Relaxed structures: Pm-3m TmTl(111) on I4/mcm FeSn2(110)

2 cells of TmTl(111) on 1 of FeSn2(110), with [10-1] along [001]; the film is strained by +2.1% and +1.0% in the plane and −0.8% along its normal. The learned potential PET-MAD placed the film on the substrate, for up to three pairs of terminations. DFT then relaxed up to 6 Å on each side of the interface, with the rest of the substrate held and the rest of the film rigid, and the same atoms of each slab alone.

The interface (12 Fe, 24 Sn, 12 Tl and 12 Tm atoms), relaxed in r2SCAN+rVV10:
60
Lattice="5.2975 0 0 0 9.2697 0 0 0 38.4" pbc="T T F"
Sn 2.649 0.824 6.538
Sn 2.649 3.811 6.538
Sn 0 5.458 6.538
Sn 0 8.446 6.538
Sn 0 2.317 8.032
Sn 2.649 6.952 8.032
Fe 1.324 0 8.856
Fe 3.973 0 8.856
Fe 1.324 4.635 8.856
Fe 3.973 4.635 8.856
Sn 2.649 2.317 9.68
Sn 0 6.952 9.68
Sn 0 0.824 11.173
Sn 0 3.811 11.173
Sn 2.649 5.458 11.173
Sn 2.649 8.446 11.173
Sn 2.649 2.317 12.667
Sn 0 6.952 12.667
Fe 1.324 0 13.491
Fe 3.973 0 13.491
Fe 1.324 4.635 13.491
Fe 3.973 4.635 13.491
Sn 0 2.32 14.302
Sn 2.649 6.955 14.303
Sn 2.649 0.833 15.819
Sn 2.649 3.794 15.785
Sn 0 5.468 15.819
Sn 0 8.429 15.785
Sn 0 2.318 17.272
Sn 2.649 6.952 17.273
Fe 1.342 4.631 18.087
Fe 3.955 4.631 18.087
Fe 1.307 9.267 18.087
Fe 3.99 9.267 18.087
Sn 2.649 2.491 19.134
Sn 0 7.128 19.135
Tm 0 1.484 20.223
Tm 2.649 6.118 20.223
Tl 0 4.511 21.014
Tl 2.649 9.146 21.015
Tm 2.648 3.112 22.244
Tm 0 7.747 22.244
Tl 5.296 1.555 23.349
Tl 2.647 6.19 23.349
Tm 5.295 4.626 24.32
Tm 2.647 9.262 24.321
Tl 2.647 3.05 25.431
Tl 5.295 7.685 25.431
Tm 5.295 1.505 26.493
Tm 2.647 6.14 26.493
Tl 5.296 4.586 27.606
Tl 2.647 9.221 27.606
Tm 2.644 3.035 28.654
Tm 5.293 7.67 28.654
Tl 5.295 1.486 29.989
Tl 2.647 6.121 29.989
Tm 0.001 4.568 30.862
Tm 2.65 9.203 30.862
Tl 2.651 3.014 31.821
Tl 0.003 7.649 31.821

The strained slab of Pm-3m TmTl(111) alone (12 Tl and 12 Tm atoms), relaxed in r2SCAN+rVV10:
24
Lattice="5.2975 0 0 0 9.2697 0 0 0 25.6" pbc="T T F"
Tm 0.009 1.711 7.142
Tm 2.658 6.346 7.142
Tl 2.658 0.163 7.55
Tl 0.009 4.797 7.551
Tm 2.658 3.261 8.895
Tm 0.009 7.896 8.895
Tl 0.01 1.72 10.135
Tl 2.659 6.354 10.135
Tm 2.66 0.168 11.101
Tm 0.011 4.803 11.103
Tl 2.661 3.267 12.191
Tl 0.013 7.902 12.191
Tm 0.013 1.722 13.253
Tm 2.661 6.357 13.253
Tl 2.662 0.168 14.366
Tl 0.013 4.803 14.366
Tm 2.659 3.252 15.414
Tm 0.011 7.887 15.414
Tl 0.013 1.703 16.749
Tl 2.661 6.338 16.749
Tm 2.665 0.15 17.622
Tm 0.016 4.785 17.622
Tl 2.666 3.231 18.581
Tl 0.017 7.865 18.581

The interface (12 Fe, 24 Sn, 12 Tl and 12 Tm atoms), relaxed in r2SCAN+rVV10:
60
Lattice="5.2975 0 0 0 9.2697 0 0 0 38.4" pbc="T T F"
Sn 2.649 0.824 6.566
Sn 2.649 3.811 6.566
Sn 0 5.458 6.566
Sn 0 8.446 6.566
Sn 0 2.317 8.06
Sn 2.649 6.952 8.06
Fe 1.324 0 8.883
Fe 3.973 0 8.883
Fe 1.324 4.635 8.883
Fe 3.973 4.635 8.883
Sn 2.649 2.317 9.707
Sn 0 6.952 9.707
Sn 0 0.824 11.201
Sn 0 3.811 11.201
Sn 2.649 5.458 11.201
Sn 2.649 8.446 11.201
Sn 2.649 2.317 12.694
Sn 0 6.952 12.694
Fe 1.324 0 13.518
Fe 3.973 0 13.518
Fe 1.324 4.635 13.518
Fe 3.973 4.635 13.518
Sn 0 2.316 14.379
Sn 2.649 6.95 14.38
Sn 2.649 0.839 15.82
Sn 2.649 3.795 15.836
Sn 0 5.474 15.82
Sn 0 8.429 15.836
Sn 0 2.339 17.422
Sn 2.649 6.974 17.423
Fe 1.293 4.623 18.113
Fe 4.005 4.623 18.113
Fe 1.356 9.258 18.113
Fe 3.942 9.258 18.113
Sn 2.649 2.293 19.076
Sn 0 6.928 19.075
Tl 0.001 0.735 20.445
Tl 2.649 5.375 20.445
Tm 0 3.874 20.729
Tm 2.65 8.514 20.738
Tl 2.651 2.427 22.27
Tl 0.002 7.059 22.271
Tm 0.004 0.82 23.388
Tm 2.652 5.455 23.389
Tl 0.004 3.888 24.353
Tl 2.653 8.524 24.355
Tm 2.653 2.345 25.432
Tm 0.004 6.98 25.432
Tl 0.004 0.8 26.494
Tl 2.653 5.435 26.494
Tm 0.001 3.879 27.655
Tm 2.65 8.514 27.655
Tl 2.65 2.326 28.613
Tl 0.001 6.961 28.613
Tm 0 0.773 29.828
Tm 2.649 5.408 29.828
Tl 5.297 3.864 31.202
Tl 2.648 8.499 31.202
Tm 2.649 2.313 31.679
Tm 0.001 6.947 31.679

The strained slab of Pm-3m TmTl(111) alone (12 Tl and 12 Tm atoms), relaxed in r2SCAN+rVV10:
24
Lattice="5.2975 0 0 0 9.2697 0 0 0 25.6" pbc="T T F"
Tl 0.005 0.794 7.122
Tl 2.654 5.429 7.12
Tm 0.005 3.889 8.245
Tm 2.653 8.526 8.244
Tl 2.653 2.344 9.008
Tl 0.004 6.977 9.005
Tm 0.005 0.787 10.255
Tm 2.654 5.422 10.254
Tl 0.006 3.887 11.376
Tl 2.655 8.521 11.373
Tm 2.655 2.341 12.34
Tm 0.006 6.976 12.34
Tl 0.006 0.797 13.401
Tl 2.655 5.431 13.401
Tm 0.003 3.876 14.563
Tm 2.652 8.511 14.563
Tl 2.652 2.323 15.521
Tl 0.003 6.958 15.521
Tm 0.002 0.77 16.735
Tm 2.651 5.405 16.735
Tl 0.001 3.861 18.11
Tl 2.65 8.496 18.11
Tm 2.651 2.309 18.587
Tm 0.003 6.944 18.587

The interface (12 Fe, 24 Sn, 12 Tl and 12 Tm atoms), relaxed in r2SCAN+rVV10:
60
Lattice="5.2975 0 0 0 9.2697 0 0 0 40.32" pbc="T T F"
Sn 2.649 2.317 7.18
Sn 0 6.952 7.18
Fe 1.324 0 8.003
Fe 3.973 0 8.003
Fe 1.324 4.635 8.003
Fe 3.973 4.635 8.003
Sn 0 2.317 8.827
Sn 2.649 6.952 8.827
Sn 2.649 0.824 10.321
Sn 2.649 3.811 10.321
Sn 0 5.458 10.321
Sn 0 8.446 10.321
Sn 0 2.317 11.815
Sn 2.649 6.952 11.815
Fe 1.324 0 12.638
Fe 3.973 0 12.638
Fe 1.324 4.635 12.638
Fe 3.973 4.635 12.638
Sn 2.649 2.317 13.462
Sn 0 6.952 13.462
Sn 5.293 0.832 14.941
Sn 5.295 3.787 14.912
Sn 2.648 5.466 14.942
Sn 2.648 8.421 14.911
Sn 2.648 2.331 16.53
Sn 5.295 6.966 16.529
Fe 1.286 4.622 17.162
Fe 3.995 4.618 17.184
Fe 1.345 9.253 17.177
Fe 3.931 9.259 17.166
Sn 5.289 2.257 18.162
Sn 2.644 6.892 18.161
Sn 2.714 0.435 19.533
Sn 0.072 5.072 19.532
Sn 2.802 3.265 20.432
Sn 0.159 7.896 20.44
Tm 0.144 1.51 21.209
Tm 2.8 6.146 21.209
Tl 0.185 4.46 22.591
Tl 2.832 9.097 22.594
Tm 2.842 2.879 23.563
Tm 0.194 7.512 23.567
Tl 0.211 1.314 24.619
Tl 2.86 5.949 24.619
Tm 0.222 4.403 25.735
Tm 2.87 9.039 25.737
Tl 2.872 2.879 26.756
Tl 0.223 7.514 26.756
Tm 0.223 1.334 27.817
Tm 2.872 5.969 27.817
Tl 0.224 4.415 28.93
Tl 2.873 9.05 28.93
Tm 2.87 2.863 29.978
Tm 0.221 7.498 29.978
Tl 0.223 1.315 31.314
Tl 2.872 5.95 31.314
Tm 0.226 4.397 32.186
Tm 2.875 9.032 32.186
Tl 2.877 2.842 33.145
Tl 0.228 7.477 33.145

The slab of I4/mcm FeSn2(110) alone (12 Fe and 24 Sn atoms), relaxed in r2SCAN+rVV10:
36
Lattice="5.2975 0 0 0 9.2697 0 0 0 25.6" pbc="T T F"
Sn 2.649 2.317 6.595
Sn 0 6.952 6.595
Fe 1.324 0 7.418
Fe 3.973 0 7.418
Fe 1.324 4.635 7.418
Fe 3.973 4.635 7.418
Sn 0 2.317 8.242
Sn 2.649 6.952 8.242
Sn 2.649 0.824 9.736
Sn 2.649 3.811 9.736
Sn 0 5.458 9.736
Sn 0 8.446 9.736
Sn 0 2.317 11.23
Sn 2.649 6.952 11.23
Fe 1.324 0 12.053
Fe 3.973 0 12.053
Fe 1.324 4.635 12.053
Fe 3.973 4.635 12.053
Sn 2.649 2.317 12.877
Sn 0 6.952 12.877
Sn 0 0.836 14.36
Sn 0 3.797 14.36
Sn 2.649 5.472 14.362
Sn 2.649 8.433 14.359
Sn 2.649 2.319 15.9
Sn 0 6.954 15.9
Fe 1.328 0 16.652
Fe 3.97 0 16.652
Fe 1.322 4.635 16.652
Fe 3.976 4.635 16.652
Sn 0 2.316 17.558
Sn 2.649 6.952 17.558
Sn 2.649 0.774 19.059
Sn 2.649 3.861 19.055
Sn 0 5.408 19.058
Sn 0 8.495 19.056
